Relaxed point defects in Cd2Si2As3P (C2)

Each is one defect in a periodic cell, named by the atoms that it adds and removes. Nearby atoms may have rearranged, and its site needn't be the most stable one. Unless it was free, the lattice is the bulk crystal's, which may come from another functional.

P in place of one Si atom (As36Cd24P13Si23, charge +1), relaxed in r2SCAN+rVV10:
96
Lattice="-12.193 5.8603 -0.0029 0.6374 -8.7905 10.2867 6.7339 5.8603 10.2882" pbc="T T T"
P -1.331 1.701 2.55
P -7.479 4.631 2.558
Si -3.182 2.894 3.19
Si -9.305 5.783 3.222
As -4.944 1.403 3.65
As -11.085 4.322 3.661
Cd -6.948 2.933 4.429
Cd -0.855 -0.006 4.455
As -2.724 -1.755 5.144
As -8.809 1.175 5.126
As -2.719 4.11 5.148
As -8.805 7.037 5.148
Cd -10.66 2.913 5.848
Cd -4.572 0.001 5.852
Cd 1.522 2.886 5.876
Cd -4.577 5.863 5.854
As -6.568 -1.522 6.623
As -0.487 1.396 6.634
As -6.565 4.334 6.617
As -0.462 -4.462 6.651
Si -2.261 -3.006 7.094
Si -8.359 -0.073 7.075
Si -2.27 2.854 7.095
Si -8.356 5.778 7.095
P -4.095 -4.162 7.717
P -10.183 -1.247 7.713
P 1.997 -1.246 7.709
P -4.098 1.686 7.718
P 1.989 4.607 7.706
P -4.093 7.546 7.718
Si 0.167 -5.978 8.343
Si -5.932 -3.005 8.335
Si 0.171 -0.082 8.347
Si -5.926 2.857 8.337
Si 0.165 5.78 8.335
Si -5.927 8.703 8.334
As -1.611 -1.542 8.819
As -7.718 1.4 8.791
As -1.618 4.327 8.806
As -7.717 7.256 8.81
Cd -3.613 -5.861 9.571
Cd -9.711 -2.955 9.562
Cd 2.522 -2.918 9.586
Cd -3.599 -0.003 9.588
Cd 2.503 2.938 9.589
Cd -3.596 5.861 9.586
As 0.621 -4.683 10.304
As -5.474 -1.748 10.28
As 0.647 1.178 10.282
As -5.454 4.103 10.282
As 0.644 7.028 10.278
As -5.453 9.946 10.284
Cd -1.237 -2.902 11.028
Cd -7.287 0.035 10.979
Cd -1.199 2.934 10.999
Cd 4.899 5.843 10.972
Cd -7.29 5.861 10.999
Cd -1.205 8.781 10.991
As -3.22 -4.447 11.753
As -9.302 -1.505 11.757
As 2.898 -1.521 11.764
As -3.191 1.405 11.764
As 2.91 4.344 11.773
As -3.197 7.265 11.769
P 1.097 -5.936 12.229
Si -5.009 -2.99 12.23
Si 1.109 -0.066 12.228
Si -4.981 2.857 12.224
Si 1.11 5.79 12.227
Si -4.992 8.704 12.233
P -0.719 -1.223 12.871
P -6.808 1.684 12.863
P 5.373 1.683 12.876
P -0.718 4.624 12.861
Si 3.553 -3.013 13.455
Si -2.56 -0.068 13.487
Si 3.543 2.854 13.488
Si -2.558 5.779 13.479
As -4.339 -1.534 13.948
As 1.755 1.402 13.947
As -4.347 4.326 13.95
As 1.742 -4.484 13.951
Cd -0.25 -2.913 14.733
Cd -6.307 0.003 14.735
Cd 5.861 -0.014 14.743
Cd -0.226 2.934 14.727
As 3.98 -1.778 15.421
As -2.081 1.178 15.427
Cd 2.159 0.009 16.138
Cd -3.933 2.923 16.131
As 0.171 -1.518 16.915
As -5.927 1.405 16.915
Si 4.46 -3.026 17.365
Si -1.633 -0.076 17.37
As 5.097 -1.544 19.085
As -0.976 1.393 19.091

Si in place of one As atom (As35Cd24P12Si25, charge -1), relaxed in r2SCAN+rVV10:
96
Lattice="-12.193 5.8603 -0.0029 0.6374 -8.7905 10.2867 6.7339 5.8603 10.2882" pbc="T T T"
P -1.359 1.69 2.585
P -7.465 4.609 2.582
Si -3.196 2.851 3.183
Si -9.295 5.772 3.201
As -4.987 1.399 3.659
As -11.084 4.321 3.671
Cd -0.88 0.002 4.441
Cd -6.97 2.925 4.449
As -2.73 -1.762 5.141
As -8.83 1.17 5.146
As -2.72 4.106 5.13
As -8.818 7.027 5.141
Cd 1.525 2.926 5.846
Cd -4.57 5.857 5.845
Cd -4.572 -0.002 5.852
Cd -10.687 2.923 5.875
As -0.486 -4.467 6.621
As -6.569 -1.521 6.63
As -0.469 1.405 6.627
As -6.569 4.341 6.627
Si -2.261 -3.005 7.089
Si -8.37 -0.078 7.1
Si -2.262 2.857 7.078
Si -8.372 5.781 7.091
P -4.093 -4.172 7.722
P -10.207 -1.239 7.703
P 2.007 -1.25 7.742
P -4.088 1.692 7.713
P 1.994 4.611 7.719
P -4.095 7.553 7.713
Si -5.926 -3.01 8.341
Si 0.166 -0.086 8.34
Si -5.923 2.847 8.332
Si 0.17 5.784 8.342
Si -5.925 8.719 8.342
Si 0.172 -5.906 8.381
As -1.625 -1.536 8.813
As -7.724 1.423 8.797
As -1.618 4.327 8.803
As -7.711 7.26 8.802
Cd -3.563 -5.853 9.601
Cd 2.391 -3.002 9.606
Cd -9.692 -2.892 9.594
Cd -3.604 -0.007 9.581
Cd 2.496 2.927 9.592
Cd -3.598 5.862 9.584
Si 0.643 -4.692 10.281
As -5.471 -1.756 10.286
As 0.641 1.17 10.285
As -5.453 4.102 10.276
As 0.65 7.041 10.282
As -5.452 9.979 10.283
Cd -1.102 -3.006 10.972
Cd -7.339 0 10.978
Cd -1.205 2.922 10.993
Cd -7.307 5.852 10.993
Cd 4.887 5.889 10.988
Cd -1.205 8.793 10.992
As -3.193 -4.429 11.775
As -9.31 -1.528 11.8
As 2.897 -1.529 11.762
As -3.205 1.404 11.768
As 2.897 4.343 11.768
As -3.205 7.27 11.769
Si 1.087 -5.905 12.188
Si -5.004 -3.013 12.231
Si 1.101 -0.086 12.23
Si -5 2.855 12.224
Si 1.098 5.786 12.23
Si -5 8.724 12.229
P -0.738 -1.252 12.832
P -6.83 1.689 12.85
P 5.365 1.693 12.852
P -0.734 4.619 12.859
Si 3.527 -3.008 13.481
Si -2.553 -0.085 13.476
Si 3.533 2.854 13.482
Si -2.565 5.785 13.486
As 1.757 -4.476 13.95
As -4.35 -1.531 13.944
As 1.747 1.395 13.948
As -4.355 4.327 13.944
Cd -0.216 -2.931 14.703
Cd -6.334 0 14.719
Cd 5.856 0.004 14.729
Cd -0.229 2.932 14.734
As 4.005 -1.764 15.425
As -2.093 1.172 15.421
Cd 2.167 -0.002 16.144
Cd -3.932 2.932 16.141
As 0.163 -1.529 16.906
As -5.934 1.401 16.906
Si 4.46 -3.014 17.375
Si -1.625 -0.073 17.371
As 5.121 -1.538 19.067
As -0.991 1.405 19.091

Si in place of one P atom (As36Cd24P11Si25, charge -1), relaxed in r2SCAN+rVV10:
96
Lattice="-12.193 5.8603 -0.0029 0.6374 -8.7905 10.2867 6.7339 5.8603 10.2882" pbc="T T T"
Si -1.365 1.634 2.578
P -7.469 4.626 2.566
Si -3.22 2.829 3.194
Si -9.299 5.786 3.185
As -5.037 1.403 3.667
As -11.066 4.315 3.666
Cd -0.882 0.005 4.425
Cd -7 2.934 4.44
As -2.714 -1.774 5.147
As -8.839 1.16 5.15
As -2.754 4.101 5.14
As -8.827 7.036 5.133
Cd -4.561 -0.005 5.826
Cd 1.495 2.924 5.827
Cd -10.678 2.928 5.861
Cd -4.568 5.856 5.852
As -0.477 -4.461 6.632
As -6.56 -1.528 6.624
As -0.474 1.383 6.642
As -6.574 4.338 6.62
Si -2.28 -3.023 7.09
Si -8.362 -0.089 7.088
Si -2.261 2.855 7.075
Si -8.367 5.789 7.08
P -4.099 -4.194 7.739
P -10.192 -1.252 7.723
P 1.999 -1.231 7.716
P -4.092 1.687 7.705
P 2 4.616 7.699
P -4.095 7.544 7.711
Si 0.166 -5.944 8.347
Si -5.929 -3.019 8.338
Si -5.923 2.85 8.33
Si 0.173 5.777 8.341
Si -5.92 8.709 8.342
Si 0.162 -0.082 8.358
As -1.618 -1.554 8.812
As -7.713 1.4 8.797
As -1.612 4.318 8.806
As -7.715 7.258 8.799
Cd -3.573 -5.872 9.62
Cd -9.705 -2.931 9.611
Cd 2.492 -2.926 9.568
Cd -3.586 -0.002 9.57
Cd 2.486 2.927 9.575
Cd -3.588 5.857 9.581
As 0.668 -4.684 10.274
As -5.45 -1.753 10.265
As 0.642 1.16 10.298
As -5.452 4.104 10.276
As 0.645 7.023 10.288
As -5.469 9.957 10.28
Cd -1.213 -2.976 11.002
Cd -7.28 0.007 10.989
Cd -1.199 2.922 10.994
Cd -7.302 5.864 10.992
Cd 4.898 5.862 11.024
Cd -1.199 8.782 10.997
As -3.235 -4.448 11.795
As -9.257 -1.51 11.761
As 2.897 -1.523 11.761
As -3.197 1.396 11.765
As 2.876 4.316 11.765
As -3.199 7.259 11.769
Si 1.114 -5.949 12.227
Si -5.009 -2.991 12.217
Si 1.098 -0.087 12.242
Si -4.986 2.854 12.223
Si 1.099 5.775 12.24
Si -4.989 8.718 12.231
P -0.73 -1.263 12.864
P -6.813 1.697 12.857
P 5.37 1.692 12.859
P -0.735 4.612 12.861
Si 3.551 -2.991 13.481
Si -2.557 -0.088 13.483
Si 3.528 2.848 13.486
Si -2.562 5.777 13.488
As 1.787 -4.456 13.92
As -4.356 -1.529 13.946
As -4.348 4.322 13.947
As 1.749 1.381 13.964
Cd -0.227 -2.98 14.72
Cd -6.336 0.004 14.727
Cd 5.872 0.01 14.729
Cd -0.228 2.927 14.729
As 4.023 -1.748 15.42
As -2.085 1.167 15.427
Cd -3.934 2.923 16.142
Cd 2.162 -0.016 16.154
As 0.162 -1.544 16.902
As -5.928 1.402 16.912
Si 4.469 -3.001 17.361
Si -1.623 -0.085 17.373
As 5.117 -1.555 19.086
As -0.991 1.393 19.093
